Relaxed structures from a DFT study of an adlayer of NO on Si-terminated tetragonal WSi2(112)

They can include metastable forms and reference structures, such as a clean host or a free molecule. Learned potentials proposed many of the starting structures, and made any amorphous part.

A slab (NOSi60W24), relaxed in rev-vdW-DF2 with the first 48 atoms held:
86
Lattice="12.8777 0 0 -3.2607 9.6582 0 0 0 25" pbc="T T F"
Si 3.079 3.092 6
Si 9.518 3.092 6
Si -0.154 6.311 6
Si 6.285 6.311 6
Si 3.051 9.531 6
Si 9.49 9.531 6
Si 5.51 2.3 6.67
Si 11.949 2.3 6.67
Si 2.276 5.519 6.67
Si 8.715 5.519 6.67
Si -0.957 8.739 6.67
Si 5.482 8.739 6.67
W 1.479 1.485 7.322
W 7.918 1.485 7.322
W 4.685 4.705 7.322
W 11.124 4.705 7.322
W 1.451 7.924 7.322
W 7.89 7.924 7.322
Si 3.887 0.671 7.973
Si 10.326 0.671 7.973
Si 0.654 3.89 7.973
Si 7.093 3.89 7.973
Si 3.86 7.109 7.973
Si 10.299 7.109 7.973
Si 3.085 3.098 8.643
Si 9.524 3.098 8.643
Si -0.148 6.317 8.643
Si 6.29 6.317 8.643
Si 3.057 9.537 8.643
Si 9.496 9.537 8.643
W 5.493 2.283 9.294
W 11.932 2.283 9.294
W 2.26 5.503 9.294
W 8.699 5.503 9.294
W -0.973 8.722 9.294
W 5.465 8.722 9.294
Si 1.462 1.468 9.946
Si 7.901 1.468 9.946
Si 4.668 4.688 9.946
Si 11.107 4.688 9.946
Si 1.435 7.907 9.946
Si 7.874 7.907 9.946
Si 3.893 0.676 10.616
Si 10.332 0.676 10.616
Si 0.66 3.896 10.616
Si 7.099 3.896 10.616
Si 3.866 7.115 10.616
Si 10.304 7.115 10.616
W 3.076 3.089 11.264
W 9.519 3.093 11.278
W -0.162 6.305 11.289
W 6.28 6.305 11.264
W 3.045 9.522 11.263
W 9.491 9.527 11.29
Si 5.522 2.304 11.873
Si 11.93 2.297 11.891
Si 2.286 5.506 11.878
Si 8.712 5.511 11.877
Si -0.961 8.72 11.884
Si 5.452 8.755 11.873
Si 1.523 1.501 12.578
Si 7.833 7.847 12.608
Si 11.124 4.663 12.748
Si 7.878 1.452 12.815
Si 4.651 4.686 12.798
Si 1.423 7.903 12.775
W 3.926 0.695 13.159
W 10.365 0.707 13.196
W 0.685 3.901 13.194
W 7.123 3.922 13.176
W 3.885 7.137 13.172
W 10.333 7.182 13.221
Si 9.515 3.019 13.904
Si 3.046 3.079 13.887
Si -0.209 6.294 13.925
Si 6.29 6.254 13.898
Si 3.044 9.51 13.882
Si 9.146 9.2 14.054
Si -0.515 2.084 14.435
Si 5.478 2.415 14.364
Si 9.03 5.353 14.361
Si 2.17 5.735 14.36
Si 5.704 8.609 14.353
Si -1.003 9.046 14.462
N 0.147 0.62 15.304
O 1.53 0.369 15.691

A slab (NOSi60W24), relaxed in rev-vdW-DF2 with the first 48 atoms held:
86
Lattice="12.8777 0 0 -3.2607 9.6582 0 0 0 25" pbc="T T F"
Si 3.079 3.092 6
Si 9.518 3.092 6
Si -0.154 6.311 6
Si 6.285 6.311 6
Si 3.051 9.531 6
Si 9.49 9.531 6
Si 5.51 2.3 6.67
Si 11.949 2.3 6.67
Si 2.276 5.519 6.67
Si 8.715 5.519 6.67
Si -0.957 8.739 6.67
Si 5.482 8.739 6.67
W 1.479 1.485 7.322
W 7.918 1.485 7.322
W 4.685 4.705 7.322
W 11.124 4.705 7.322
W 1.451 7.924 7.322
W 7.89 7.924 7.322
Si 3.887 0.671 7.973
Si 10.326 0.671 7.973
Si 0.654 3.89 7.973
Si 7.093 3.89 7.973
Si 3.86 7.109 7.973
Si 10.299 7.109 7.973
Si 3.085 3.098 8.643
Si 9.524 3.098 8.643
Si -0.148 6.317 8.643
Si 6.29 6.317 8.643
Si 3.057 9.537 8.643
Si 9.496 9.537 8.643
W 5.493 2.283 9.294
W 11.932 2.283 9.294
W 2.26 5.503 9.294
W 8.699 5.503 9.294
W -0.973 8.722 9.294
W 5.465 8.722 9.294
Si 1.462 1.468 9.946
Si 7.901 1.468 9.946
Si 4.668 4.688 9.946
Si 11.107 4.688 9.946
Si 1.435 7.907 9.946
Si 7.874 7.907 9.946
Si 3.893 0.676 10.616
Si 10.332 0.676 10.616
Si 0.66 3.896 10.616
Si 7.099 3.896 10.616
Si 3.866 7.115 10.616
Si 10.304 7.115 10.616
W 3.076 3.09 11.271
W 9.511 3.091 11.278
W -0.151 6.31 11.276
W 6.282 6.315 11.29
W 3.049 9.528 11.293
W 9.491 9.521 11.266
Si 5.51 2.301 11.897
Si 11.943 2.302 11.874
Si 2.27 5.516 11.892
Si 8.716 5.513 11.878
Si -0.959 8.734 11.877
Si 5.463 8.749 11.9
Si 1.448 1.45 12.748
Si 4.666 4.703 12.707
Si 7.917 7.899 12.677
Si 7.925 1.493 12.787
Si 11.112 4.675 12.768
Si 1.431 7.9 12.758
W 3.884 0.708 13.174
W 10.367 0.688 13.175
W 0.688 3.914 13.177
W 7.113 3.951 13.174
W 3.898 7.134 13.22
W 10.331 7.143 13.18
Si 6.226 0.163 13.917
Si 9.532 3.047 13.902
Si 3.067 3.06 13.877
Si -0.135 6.281 13.888
Si 6.292 6.275 13.906
Si 9.489 9.481 13.886
Si -0.734 2.204 14.368
Si 2.413 5.427 14.431
Si 8.891 5.442 14.379
Si -0.828 8.703 14.395
Si 5.461 2.506 14.456
Si 5.943 8.582 14.497
N 3.734 8.489 14.774
O 4.801 8.754 15.754

A slab (NOSi60W24), relaxed in rev-vdW-DF2 with the first 48 atoms held:
86
Lattice="12.8777 0 0 -3.2607 9.6582 0 0 0 25" pbc="T T F"
Si 3.079 3.092 6
Si 9.518 3.092 6
Si -0.154 6.311 6
Si 6.285 6.311 6
Si 3.051 9.531 6
Si 9.49 9.531 6
Si 5.51 2.3 6.67
Si 11.949 2.3 6.67
Si 2.276 5.519 6.67
Si 8.715 5.519 6.67
Si -0.957 8.739 6.67
Si 5.482 8.739 6.67
W 1.479 1.485 7.322
W 7.918 1.485 7.322
W 4.685 4.705 7.322
W 11.124 4.705 7.322
W 1.451 7.924 7.322
W 7.89 7.924 7.322
Si 3.887 0.671 7.973
Si 10.326 0.671 7.973
Si 0.654 3.89 7.973
Si 7.093 3.89 7.973
Si 3.86 7.109 7.973
Si 10.299 7.109 7.973
Si 3.085 3.098 8.643
Si 9.524 3.098 8.643
Si -0.148 6.317 8.643
Si 6.29 6.317 8.643
Si 3.057 9.537 8.643
Si 9.496 9.537 8.643
W 5.493 2.283 9.294
W 11.932 2.283 9.294
W 2.26 5.503 9.294
W 8.699 5.503 9.294
W -0.973 8.722 9.294
W 5.465 8.722 9.294
Si 1.462 1.468 9.946
Si 7.901 1.468 9.946
Si 4.668 4.688 9.946
Si 11.107 4.688 9.946
Si 1.435 7.907 9.946
Si 7.874 7.907 9.946
Si 3.893 0.676 10.616
Si 10.332 0.676 10.616
Si 0.66 3.896 10.616
Si 7.099 3.896 10.616
Si 3.866 7.115 10.616
Si 10.304 7.115 10.616
W 3.08 3.106 11.303
W 9.518 3.076 11.271
W -0.163 6.309 11.277
W 6.287 6.323 11.287
W 3.045 9.522 11.294
W 9.477 9.539 11.265
Si 5.485 2.291 11.888
Si 11.944 2.308 11.877
Si 2.262 5.505 11.885
Si 8.758 5.464 11.869
Si -0.984 8.728 11.887
Si 5.48 8.689 11.905
Si 4.688 4.744 12.492
Si 7.848 8.02 12.645
Si 1.421 1.469 12.728
Si 7.886 1.463 12.708
Si 1.405 7.92 12.704
Si 11.065 4.694 12.82
W 3.898 0.711 13.193
W 10.349 0.729 13.189
W 0.708 3.92 13.207
W 7.099 3.865 13.153
W 3.869 7.123 13.207
W 10.299 7.146 13.167
Si 9.403 3.109 13.925
Si -0.276 6.344 13.892
Si 2.962 9.498 13.919
Si 9.423 9.558 13.891
Si 2.962 2.977 14.044
Si 8 6.099 14.088
Si 5.314 9.05 14.347
Si 5.504 2.404 14.396
Si 11.797 2.582 14.366
Si 2.041 5.852 14.352
Si -1.097 8.963 14.376
Si 5.543 5.596 14.53
N 4.279 3.375 15.264
O 4.677 4.68 15.746

A slab (N4O4Si60W24), relaxed in rev-vdW-DF2 with the first 48 atoms held:
92
Lattice="12.8777 0 0 -3.2607 9.6582 0 0 0 25" pbc="T T F"
Si 3.079 3.092 6
Si 9.518 3.092 6
Si -0.154 6.311 6
Si 6.285 6.311 6
Si 3.051 9.531 6
Si 9.49 9.531 6
Si 5.51 2.3 6.67
Si 11.949 2.3 6.67
Si 2.276 5.519 6.67
Si 8.715 5.519 6.67
Si -0.957 8.739 6.67
Si 5.482 8.739 6.67
W 1.479 1.485 7.322
W 7.918 1.485 7.322
W 4.685 4.705 7.322
W 11.124 4.705 7.322
W 1.451 7.924 7.322
W 7.89 7.924 7.322
Si 3.887 0.671 7.973
Si 10.326 0.671 7.973
Si 0.654 3.89 7.973
Si 7.093 3.89 7.973
Si 3.86 7.109 7.973
Si 10.299 7.109 7.973
Si 3.085 3.098 8.643
Si 9.524 3.098 8.643
Si -0.148 6.317 8.643
Si 6.29 6.317 8.643
Si 3.057 9.537 8.643
Si 9.496 9.537 8.643
W 5.493 2.283 9.294
W 11.932 2.283 9.294
W 2.26 5.503 9.294
W 8.699 5.503 9.294
W -0.973 8.722 9.294
W 5.465 8.722 9.294
Si 1.462 1.468 9.946
Si 7.901 1.468 9.946
Si 4.668 4.688 9.946
Si 11.107 4.688 9.946
Si 1.435 7.907 9.946
Si 7.874 7.907 9.946
Si 3.893 0.676 10.616
Si 10.332 0.676 10.616
Si 0.66 3.896 10.616
Si 7.099 3.896 10.616
Si 3.866 7.115 10.616
Si 10.304 7.115 10.616
W 3.087 3.086 11.215
W 9.511 3.094 11.275
W -0.16 6.33 11.268
W 6.28 6.288 11.284
W 3.039 9.514 11.272
W 9.488 9.525 11.306
Si 5.479 2.271 11.88
Si 2.257 5.498 11.89
Si 5.492 8.716 11.889
Si -0.994 8.763 11.898
Si 11.936 2.278 11.967
Si 8.734 5.505 11.979
Si 1.524 1.532 12.514
Si 7.843 1.45 12.638
Si 4.708 4.705 12.603
Si 11.172 4.714 12.58
Si 1.452 7.883 12.739
Si 7.883 7.897 12.764
W 0.683 3.912 13.149
W 3.895 0.746 13.219
W 10.35 0.723 13.198
W 7.131 3.88 13.22
W 3.865 7.098 13.191
W 10.344 7.146 13.23
Si -0.154 6.176 13.924
Si 6.18 6.583 13.926
Si 2.952 9.489 13.92
Si 9.258 2.845 14.061
Si 9.347 9.415 14.1
Si -0.576 8.512 14.322
Si 5.213 2.665 14.392
Si 2.679 5.106 14.36
Si 5.288 9.051 14.377
Si 12.05 2.384 14.588
Si 2.249 2.394 14.667
N 7.054 5.275 14.7
Si 9.493 5.49 14.856
N 0.139 1.047 15.275
N 10.051 3.837 15.282
N 3.208 3.731 15.355
O 8.008 5.572 15.715
O 1.429 1.415 15.826
O 11.328 3.42 15.774
O 4.585 3.463 15.768

A slab (N4O4Si60W24), relaxed in rev-vdW-DF2 with the first 48 atoms held:
92
Lattice="12.8777 0 0 -3.2607 9.6582 0 0 0 25" pbc="T T F"
Si 3.079 3.092 6
Si 9.518 3.092 6
Si -0.154 6.311 6
Si 6.285 6.311 6
Si 3.051 9.531 6
Si 9.49 9.531 6
Si 5.51 2.3 6.67
Si 11.949 2.3 6.67
Si 2.276 5.519 6.67
Si 8.715 5.519 6.67
Si -0.957 8.739 6.67
Si 5.482 8.739 6.67
W 1.479 1.485 7.322
W 7.918 1.485 7.322
W 4.685 4.705 7.322
W 11.124 4.705 7.322
W 1.451 7.924 7.322
W 7.89 7.924 7.322
Si 3.887 0.671 7.973
Si 10.326 0.671 7.973
Si 0.654 3.89 7.973
Si 7.093 3.89 7.973
Si 3.86 7.109 7.973
Si 10.299 7.109 7.973
Si 3.085 3.098 8.643
Si 9.524 3.098 8.643
Si -0.148 6.317 8.643
Si 6.29 6.317 8.643
Si 3.057 9.537 8.643
Si 9.496 9.537 8.643
W 5.493 2.283 9.294
W 11.932 2.283 9.294
W 2.26 5.503 9.294
W 8.699 5.503 9.294
W -0.973 8.722 9.294
W 5.465 8.722 9.294
Si 1.462 1.468 9.946
Si 7.901 1.468 9.946
Si 4.668 4.688 9.946
Si 11.107 4.688 9.946
Si 1.435 7.907 9.946
Si 7.874 7.907 9.946
Si 3.893 0.676 10.616
Si 10.332 0.676 10.616
Si 0.66 3.896 10.616
Si 7.099 3.896 10.616
Si 3.866 7.115 10.616
Si 10.304 7.115 10.616
W 3.085 3.083 11.22
W 9.51 3.078 11.272
W -0.165 6.332 11.265
W 6.283 6.305 11.301
W 3.037 9.505 11.296
W 9.499 9.528 11.297
Si 5.467 2.296 11.908
Si 2.25 5.502 11.884
Si 8.717 5.504 11.913
Si 5.477 8.712 11.941
Si -0.984 8.758 11.892
Si 11.925 2.274 11.98
Si 1.508 1.536 12.512
Si 7.872 1.415 12.606
Si 4.713 4.711 12.575
Si 11.176 4.718 12.582
Si 7.92 7.869 12.656
Si 1.423 7.887 12.763
W 0.673 3.91 13.147
W 10.349 0.684 13.181
W 3.87 0.761 13.235
W 7.145 3.918 13.19
W 3.888 7.087 13.222
W 10.34 7.158 13.229
Si 6.193 0.086 13.92
Si -0.116 6.199 13.909
Si 6.269 6.224 13.952
Si 9.165 2.673 14.124
Si 9.333 9.43 14.099
Si 2.664 5.069 14.335
Si -0.678 8.569 14.333
Si 9.19 5.25 14.447
Si 5.347 2.67 14.463
Si 11.997 2.424 14.592
Si 6.059 8.533 14.555
Si 2.246 2.391 14.666
N 3.778 8.447 14.769
N 0.096 1.076 15.275
N 3.215 3.724 15.34
N 9.877 3.782 15.283
O 4.812 8.706 15.737
O 1.383 1.447 15.826
O 4.592 3.494 15.756
O 11.191 3.455 15.752

A slab (N4O4Si60W24), relaxed in rev-vdW-DF2 with the first 48 atoms held:
92
Lattice="12.8777 0 0 -3.2607 9.6582 0 0 0 25" pbc="T T F"
Si 3.079 3.092 6
Si 9.518 3.092 6
Si -0.154 6.311 6
Si 6.285 6.311 6
Si 3.051 9.531 6
Si 9.49 9.531 6
Si 5.51 2.3 6.67
Si 11.949 2.3 6.67
Si 2.276 5.519 6.67
Si 8.715 5.519 6.67
Si -0.957 8.739 6.67
Si 5.482 8.739 6.67
W 1.479 1.485 7.322
W 7.918 1.485 7.322
W 4.685 4.705 7.322
W 11.124 4.705 7.322
W 1.451 7.924 7.322
W 7.89 7.924 7.322
Si 3.887 0.671 7.973
Si 10.326 0.671 7.973
Si 0.654 3.89 7.973
Si 7.093 3.89 7.973
Si 3.86 7.109 7.973
Si 10.299 7.109 7.973
Si 3.085 3.098 8.643
Si 9.524 3.098 8.643
Si -0.148 6.317 8.643
Si 6.29 6.317 8.643
Si 3.057 9.537 8.643
Si 9.496 9.537 8.643
W 5.493 2.283 9.294
W 11.932 2.283 9.294
W 2.26 5.503 9.294
W 8.699 5.503 9.294
W -0.973 8.722 9.294
W 5.465 8.722 9.294
Si 1.462 1.468 9.946
Si 7.901 1.468 9.946
Si 4.668 4.688 9.946
Si 11.107 4.688 9.946
Si 1.435 7.907 9.946
Si 7.874 7.907 9.946
Si 3.893 0.676 10.616
Si 10.332 0.676 10.616
Si 0.66 3.896 10.616
Si 7.099 3.896 10.616
Si 3.866 7.115 10.616
Si 10.304 7.115 10.616
W 9.518 3.079 11.208
W 3.066 3.087 11.273
W -0.159 6.291 11.259
W 6.288 6.334 11.268
W 3.053 9.542 11.285
W 9.481 9.513 11.306
Si 11.915 2.267 11.928
Si 8.698 5.484 11.914
Si -0.976 8.691 11.934
Si 5.445 8.782 11.894
Si 5.479 2.282 11.996
Si 2.247 5.492 11.999
Si 7.947 1.553 12.523
Si 11.125 4.665 12.462
Si 1.446 1.416 12.603
Si 4.688 4.748 12.585
Si 1.497 7.905 12.56
Si 7.849 7.846 12.748
W 3.902 0.665 13.167
W 10.321 0.743 13.245
W 0.69 3.876 13.202
W 7.091 3.933 13.171
W 10.366 7.066 13.234
W 3.883 7.183 13.176
Si 6.213 6.176 13.928
Si 9.34 9.332 13.91
Si 2.777 2.735 14.08
Si 2.856 9.48 14.113
Si -0.481 5.837 14.179
Si 5.696 8.571 14.328
Si 9.086 5.142 14.399
Si 11.782 2.607 14.472
Si -0.389 8.436 14.463
Si 5.425 2.52 14.563
Si 8.651 2.407 14.675
Si 2.5 5.603 14.716
N 3.908 3.408 15.216
N 6.445 1.16 15.272
N 9.636 3.743 15.317
N 0.294 6.957 15.283
O 11.023 3.53 15.708
O 3.632 4.737 15.732
O 7.732 1.518 15.833
O 1.59 6.646 15.786

A slab (N4O4Si60W24), relaxed in rev-vdW-DF2 with the first 48 atoms held:
92
Lattice="12.8777 0 0 -3.2607 9.6582 0 0 0 25" pbc="T T F"
Si 3.079 3.092 6
Si 9.518 3.092 6
Si -0.154 6.311 6
Si 6.285 6.311 6
Si 3.051 9.531 6
Si 9.49 9.531 6
Si 5.51 2.3 6.67
Si 11.949 2.3 6.67
Si 2.276 5.519 6.67
Si 8.715 5.519 6.67
Si -0.957 8.739 6.67
Si 5.482 8.739 6.67
W 1.479 1.485 7.322
W 7.918 1.485 7.322
W 4.685 4.705 7.322
W 11.124 4.705 7.322
W 1.451 7.924 7.322
W 7.89 7.924 7.322
Si 3.887 0.671 7.973
Si 10.326 0.671 7.973
Si 0.654 3.89 7.973
Si 7.093 3.89 7.973
Si 3.86 7.109 7.973
Si 10.299 7.109 7.973
Si 3.085 3.098 8.643
Si 9.524 3.098 8.643
Si -0.148 6.317 8.643
Si 6.29 6.317 8.643
Si 3.057 9.537 8.643
Si 9.496 9.537 8.643
W 5.493 2.283 9.294
W 11.932 2.283 9.294
W 2.26 5.503 9.294
W 8.699 5.503 9.294
W -0.973 8.722 9.294
W 5.465 8.722 9.294
Si 1.462 1.468 9.946
Si 7.901 1.468 9.946
Si 4.668 4.688 9.946
Si 11.107 4.688 9.946
Si 1.435 7.907 9.946
Si 7.874 7.907 9.946
Si 3.893 0.676 10.616
Si 10.332 0.676 10.616
Si 0.66 3.896 10.616
Si 7.099 3.896 10.616
Si 3.866 7.115 10.616
Si 10.304 7.115 10.616
W 9.526 3.085 11.225
W 3.066 3.087 11.28
W -0.155 6.295 11.303
W 6.274 6.335 11.265
W 3.062 9.533 11.289
W 9.471 9.506 11.295
Si 11.913 2.297 11.913
Si 2.281 5.499 11.915
Si 8.684 5.499 11.887
Si -0.976 8.706 11.933
Si 5.462 8.771 11.888
Si 5.485 2.271 11.985
Si 7.943 1.549 12.517
Si 1.441 1.411 12.624
Si 4.721 4.736 12.577
Si 11.163 4.706 12.587
Si 1.472 7.87 12.642
Si 7.858 7.891 12.769
W 3.9 0.645 13.14
W 10.308 0.766 13.242
W 0.746 3.911 13.226
W 7.092 3.92 13.161
W 10.325 7.078 13.223
W 3.894 7.191 13.209
Si 12.636 0.091 13.921
Si 6.308 6.21 13.908
Si -0.162 6.223 13.96
Si 2.789 2.647 14.142
Si 2.867 9.466 14.089
Si 9.093 5.068 14.338
Si 5.728 8.595 14.333
Si 5.444 2.469 14.545
Si 11.789 2.676 14.472
Si 2.705 5.395 14.488
Si -0.395 8.531 14.548
Si 8.648 2.397 14.68
N -2.657 8.447 14.765
N 6.45 1.128 15.268
N 3.942 3.258 15.293
N 9.634 3.724 15.346
O 3.744 4.668 15.659
O -1.629 8.702 15.742
O 7.736 1.492 15.829
O 11.014 3.5 15.751

A slab (N6O6Si60W24), relaxed in rev-vdW-DF2 with the first 48 atoms held:
96
Lattice="12.8777 0 0 -3.2607 9.6582 0 0 0 25" pbc="T T F"
Si 3.079 3.092 6
Si 9.518 3.092 6
Si -0.154 6.311 6
Si 6.285 6.311 6
Si 3.051 9.531 6
Si 9.49 9.531 6
Si 5.51 2.3 6.67
Si 11.949 2.3 6.67
Si 2.276 5.519 6.67
Si 8.715 5.519 6.67
Si -0.957 8.739 6.67
Si 5.482 8.739 6.67
W 1.479 1.485 7.322
W 7.918 1.485 7.322
W 4.685 4.705 7.322
W 11.124 4.705 7.322
W 1.451 7.924 7.322
W 7.89 7.924 7.322
Si 3.887 0.671 7.973
Si 10.326 0.671 7.973
Si 0.654 3.89 7.973
Si 7.093 3.89 7.973
Si 3.86 7.109 7.973
Si 10.299 7.109 7.973
Si 3.085 3.098 8.643
Si 9.524 3.098 8.643
Si -0.148 6.317 8.643
Si 6.29 6.317 8.643
Si 3.057 9.537 8.643
Si 9.496 9.537 8.643
W 5.493 2.283 9.294
W 11.932 2.283 9.294
W 2.26 5.503 9.294
W 8.699 5.503 9.294
W -0.973 8.722 9.294
W 5.465 8.722 9.294
Si 1.462 1.468 9.946
Si 7.901 1.468 9.946
Si 4.668 4.688 9.946
Si 11.107 4.688 9.946
Si 1.435 7.907 9.946
Si 7.874 7.907 9.946
Si 3.893 0.676 10.616
Si 10.332 0.676 10.616
Si 0.66 3.896 10.616
Si 7.099 3.896 10.616
Si 3.866 7.115 10.616
Si 10.304 7.115 10.616
W 3.079 3.093 11.234
W 9.508 3.072 11.246
W -0.154 6.334 11.253
W 6.275 6.296 11.298
W 3.044 9.527 11.276
W 9.498 9.524 11.302
Si 5.46 2.304 11.916
Si 8.714 5.498 11.881
Si 5.499 8.69 11.939
Si 11.94 2.258 12.01
Si 2.257 5.499 11.984
Si -0.944 8.744 12.001
Si 7.86 1.465 12.532
Si 11.132 4.696 12.47
Si 1.521 1.543 12.584
Si 4.689 4.732 12.614
Si 1.513 7.932 12.594
Si 7.896 7.925 12.758
W 10.334 0.68 13.177
W 7.176 3.879 13.2
W 0.613 3.969 13.161
W 3.895 7.135 13.211
W 10.351 7.073 13.184
W 3.931 0.742 13.286
Si 2.988 9.512 13.914
Si 6.593 6.213 13.957
Si -0.446 6.011 14.136
Si 9.174 2.662 14.151
Si 9.047 5.337 14.441
Si 12.362 0.135 14.51
Si 5.268 2.755 14.452
Si 2.386 5.239 14.549
Si 5.261 9.255 14.512
Si 11.862 2.731 14.633
N -2.603 8.493 14.621
Si 2.18 2.526 14.713
N 5.198 6.96 14.791
Si -0.09 8.666 14.875
N 0.531 7.014 15.231
N 10.28 3.337 15.318
N 3.153 3.857 15.358
N -0.078 1.478 15.524
O 1.854 6.58 15.565
O 4.547 3.656 15.715
O 5.505 8.049 15.703
O -1.617 8.612 15.655
O 9.977 4.708 15.75
O 1.24 1.828 15.97

A slab (N6O6Si60W24), relaxed in rev-vdW-DF2 with the first 48 atoms held:
96
Lattice="12.8777 0 0 -3.2607 9.6582 0 0 0 25" pbc="T T F"
Si 3.079 3.092 6
Si 9.518 3.092 6
Si -0.154 6.311 6
Si 6.285 6.311 6
Si 3.051 9.531 6
Si 9.49 9.531 6
Si 5.51 2.3 6.67
Si 11.949 2.3 6.67
Si 2.276 5.519 6.67
Si 8.715 5.519 6.67
Si -0.957 8.739 6.67
Si 5.482 8.739 6.67
W 1.479 1.485 7.322
W 7.918 1.485 7.322
W 4.685 4.705 7.322
W 11.124 4.705 7.322
W 1.451 7.924 7.322
W 7.89 7.924 7.322
Si 3.887 0.671 7.973
Si 10.326 0.671 7.973
Si 0.654 3.89 7.973
Si 7.093 3.89 7.973
Si 3.86 7.109 7.973
Si 10.299 7.109 7.973
Si 3.085 3.098 8.643
Si 9.524 3.098 8.643
Si -0.148 6.317 8.643
Si 6.29 6.317 8.643
Si 3.057 9.537 8.643
Si 9.496 9.537 8.643
W 5.493 2.283 9.294
W 11.932 2.283 9.294
W 2.26 5.503 9.294
W 8.699 5.503 9.294
W -0.973 8.722 9.294
W 5.465 8.722 9.294
Si 1.462 1.468 9.946
Si 7.901 1.468 9.946
Si 4.668 4.688 9.946
Si 11.107 4.688 9.946
Si 1.435 7.907 9.946
Si 7.874 7.907 9.946
Si 3.893 0.676 10.616
Si 10.332 0.676 10.616
Si 0.66 3.896 10.616
Si 7.099 3.896 10.616
Si 3.866 7.115 10.616
Si 10.304 7.115 10.616
W 3.074 3.09 11.204
W -0.152 6.326 11.249
W 9.496 3.065 11.274
W 6.287 6.306 11.268
W 3.056 9.507 11.296
W 9.499 9.539 11.295
Si 5.455 2.29 11.922
Si -0.987 8.751 11.941
Si 11.914 2.257 11.991
Si 2.229 5.477 12.012
Si 8.689 5.499 12.019
Si 5.522 8.684 11.975
Si 1.519 1.544 12.528
Si 4.654 4.714 12.489
Si 11.122 4.689 12.454
Si 7.894 1.416 12.606
Si 1.498 7.938 12.561
Si 7.964 7.903 12.584
W 0.601 3.909 13.135
W 3.891 0.74 13.242
W 10.366 0.68 13.231
W 7.087 3.896 13.176
W 10.379 7.138 13.213
W 3.928 7.087 13.261
Si 2.909 9.619 13.902
Si 9.147 2.744 14.113
Si 9.393 9.405 14.119
Si -0.592 5.784 14.241
Si 6.001 5.935 14.192
Si -0.416 8.386 14.436
Si 5.236 2.738 14.464
Si 11.958 2.453 14.615
Si 2.321 5.245 14.561
Si 2.205 2.454 14.67
Si 9.009 5.418 14.65
N 4.004 8.463 14.681
Si 6.48 8.663 14.925
N 0.319 6.911 15.227
N 0.083 1.094 15.282
N 3.086 3.836 15.334
N 9.802 3.868 15.261
N 6.943 6.959 15.297
O 1.676 6.561 15.541
O 11.158 3.591 15.724
O 4.498 3.683 15.689
O 4.932 8.756 15.694
O 1.364 1.478 15.824
O 8.191 6.465 15.788

A slab (N6O6Si60W24), relaxed in rev-vdW-DF2 with the first 48 atoms held:
96
Lattice="12.8777 0 0 -3.2607 9.6582 0 0 0 25" pbc="T T F"
Si 3.079 3.092 6
Si 9.518 3.092 6
Si -0.154 6.311 6
Si 6.285 6.311 6
Si 3.051 9.531 6
Si 9.49 9.531 6
Si 5.51 2.3 6.67
Si 11.949 2.3 6.67
Si 2.276 5.519 6.67
Si 8.715 5.519 6.67
Si -0.957 8.739 6.67
Si 5.482 8.739 6.67
W 1.479 1.485 7.322
W 7.918 1.485 7.322
W 4.685 4.705 7.322
W 11.124 4.705 7.322
W 1.451 7.924 7.322
W 7.89 7.924 7.322
Si 3.887 0.671 7.973
Si 10.326 0.671 7.973
Si 0.654 3.89 7.973
Si 7.093 3.89 7.973
Si 3.86 7.109 7.973
Si 10.299 7.109 7.973
Si 3.085 3.098 8.643
Si 9.524 3.098 8.643
Si -0.148 6.317 8.643
Si 6.29 6.317 8.643
Si 3.057 9.537 8.643
Si 9.496 9.537 8.643
W 5.493 2.283 9.294
W 11.932 2.283 9.294
W 2.26 5.503 9.294
W 8.699 5.503 9.294
W -0.973 8.722 9.294
W 5.465 8.722 9.294
Si 1.462 1.468 9.946
Si 7.901 1.468 9.946
Si 4.668 4.688 9.946
Si 11.107 4.688 9.946
Si 1.435 7.907 9.946
Si 7.874 7.907 9.946
Si 3.893 0.676 10.616
Si 10.332 0.676 10.616
Si 0.66 3.896 10.616
Si 7.099 3.896 10.616
Si 3.866 7.115 10.616
Si 10.304 7.115 10.616
W 3.077 3.088 11.225
W 9.507 3.057 11.257
W -0.155 6.34 11.259
W 6.285 6.316 11.292
W 3.045 9.513 11.275
W 9.508 9.521 11.316
Si 5.457 2.296 11.912
Si 8.705 5.487 11.888
Si 5.498 8.728 11.924
Si 11.934 2.271 12.001
Si 2.261 5.506 11.988
Si -0.949 8.736 11.999
Si 11.151 4.68 12.468
Si 7.863 1.431 12.612
Si 1.523 1.539 12.581
Si 4.667 4.75 12.593
Si 1.5 7.948 12.609
Si 7.951 7.899 12.647
W 0.639 3.967 13.143
W 10.35 0.703 13.209
W 7.116 3.915 13.172
W 10.351 7.03 13.203
W 3.919 7.14 13.195
W 3.912 0.735 13.298
Si 6.234 0.11 13.921
Si 6.294 6.237 13.92
Si 9.116 2.659 14.187
Si -0.46 5.965 14.186
Si 12.479 0.163 14.407
Si 9.06 5.22 14.393
Si 5.264 2.777 14.466
Si 6.046 8.544 14.543
Si 2.419 5.308 14.569
N -2.567 8.469 14.609
Si 2.237 2.543 14.685
Si -0.871 2.753 14.716
N 3.818 8.449 14.761
Si -0.059 8.627 14.909
N 9.732 3.846 15.332
N 3.186 3.884 15.313
N 0.479 6.957 15.321
N 0.034 1.437 15.515
O 4.569 3.676 15.743
O 1.769 6.48 15.688
O -1.606 8.569 15.656
O 11.062 3.667 15.833
O 4.833 8.706 15.753
O 1.357 1.785 15.95
